Relaxed structures: Ca0.5Pb0.5HfO3/CaSnO3 on TbScO3(001)

Each layer is strained to the substrate's lattice, and an alloy is one ordered cell. In a superlattice, the layers' middles were held while the interfaces relaxed.

Bulk CaSnO3, strained in its (001) plane, started from a⁻a⁻c⁺ tilts (CaSnO3), relaxed in r2SCAN:
{"group": "Pnma", "cell": {"a": 5.583, "b": 7.912, "c": 5.583}, "sites": [["Ca", "4c", 0.0484, 0.75, 0.4887], ["O", "4c", 0.0368, 0.25, 0.1022], ["O", "8d", 0.2008, 0.0538, 0.6992], ["Sn", "4a", 0, 0, 0]]}

Bulk CaSnO3, strained in its (001) plane, started from a⁻a⁻c⁻ tilts (CaSnO3), relaxed in r2SCAN:
{"group": "C2/c", "cell": {"a": 9.685, "b": 5.583, "c": 5.583, "beta": 124.48}, "sites": [["Ca", "4e", 0, 0.2498, 0.75], ["O", "4e", 0, 0.3397, 0.25], ["O", "8f", 0.2049, 0.0482, 0.1571], ["Sn", "4d", 0.25, 0.25, 0.5]]}

A superlattice of the two layers (18 Ca, 11 Hf, 72 O, 6 Pb and 13 Sn atoms), relaxed in r2SCAN:
120
Lattice="5.583 0 0 0 5.583 0 0 0 48.4883" pbc="T T T"
Hf 5.564 0.032 0.027
Sn 2.78 2.796 0.009
O 4.424 3.931 0.326
O 3.818 1.077 0.401
Pb 5.551 2.696 2.065
O 2.416 3.001 2.072
Ca 2.812 5.372 2.089
O 0.473 5.565 2.078
O 3.85 1.056 3.78
O 4.47 3.903 3.866
Hf 0.005 0.003 4.143
Hf 2.789 2.781 4.136
O 1.108 1.68 4.416
O 1.734 4.515 4.508
O 5.126 0.026 6.213
Ca 2.786 0.181 6.206
O 3.14 2.563 6.209
Pb 0.014 2.917 6.216
O 1.734 4.522 7.909
O 1.105 1.686 8.031
Hf 0 0 8.282
Hf 2.792 2.792 8.282
O 4.478 3.897 8.532
O 3.849 1.061 8.655
Pb 5.569 2.668 10.352
O 2.445 3.025 10.352
Ca 2.796 5.402 10.352
O 0.455 5.549 10.352
O 3.849 1.061 12.049
O 4.478 3.897 12.172
Hf 0 0 12.422
Hf 2.792 2.792 12.422
O 1.105 1.686 12.672
O 1.734 4.522 12.795
O 5.128 0.034 14.493
Ca 2.787 0.181 14.493
O 3.138 2.558 14.493
Pb 0.014 2.915 14.493
O 1.733 4.52 16.185
O 1.107 1.684 16.299
Hf 0.002 0.001 16.558
Hf 2.791 2.79 16.558
O 4.476 3.9 16.813
O 3.85 1.062 16.932
Pb 5.567 2.666 18.616
O 2.434 3.018 18.621
Ca 2.803 5.4 18.632
O 0.463 5.564 18.623
O 3.853 1.076 20.325
O 4.462 3.92 20.386
Hf 5.578 0.002 20.683
Hf 2.793 2.809 20.684
O 1.119 1.678 20.963
O 1.73 4.53 21.039
O 5.095 0.012 22.748
Ca 2.754 0.227 22.722
O 3.167 2.597 22.742
Pb 0.038 2.909 22.756
O 1.164 1.632 24.434
O 1.744 4.504 24.377
Sn 2.805 2.791 24.78
Sn 0.017 5.56 24.767
O 3.952 1.149 25.19
O 4.472 3.923 25.194
O 2.23 3.002 26.748
Ca 2.855 5.327 26.728
O 0.567 0.183 26.75
Ca 5.53 2.504 26.757
O 3.904 1.118 28.292
O 4.476 3.904 28.297
Sn 2.795 2.792 28.721
Sn 0 5.576 28.721
O 1.111 1.67 29.133
O 1.68 4.457 29.152
Ca 2.729 0.27 30.693
O 3.366 2.581 30.693
Ca 0.065 3.06 30.69
O 5.009 5.375 30.692
O 1.112 1.67 32.239
O 1.679 4.462 32.239
Sn 0 0 32.664
Sn 2.792 2.792 32.664
O 3.904 1.121 33.09
O 4.471 3.913 33.09
O 0.571 0.205 34.642
Ca 5.52 2.521 34.642
O 2.221 2.997 34.642
Ca 2.854 5.313 34.642
O 3.904 1.121 36.195
O 4.471 3.913 36.195
Sn 0 0 36.62
Sn 2.792 2.792 36.62
O 1.112 1.67 37.046
O 1.679 4.462 37.046
Ca 2.729 0.27 38.598
O 3.362 2.586 38.598
Ca 0.063 3.062 38.598
O 5.012 5.378 38.598
O 1.679 4.461 40.15
O 1.112 1.67 40.151
Sn 0.001 0 40.576
Sn 2.791 2.791 40.578
O 3.904 1.121 41
O 4.47 3.914 41.004
O 0.574 0.204 42.554
Ca 5.518 2.521 42.556
O 2.22 3 42.557
Ca 2.858 5.312 42.553
O 3.906 1.122 44.096
O 4.474 3.908 44.116
Sn 0.001 0.002 44.53
Sn 2.791 2.786 44.535
O 1.113 1.67 44.962
O 1.678 4.457 44.976
Ca 2.739 0.252 46.538
O 3.357 2.581 46.511
Ca 0.058 3.073 46.499
O 5.044 5.414 46.508
O 1.117 1.678 48.094
O 1.644 4.445 48.117
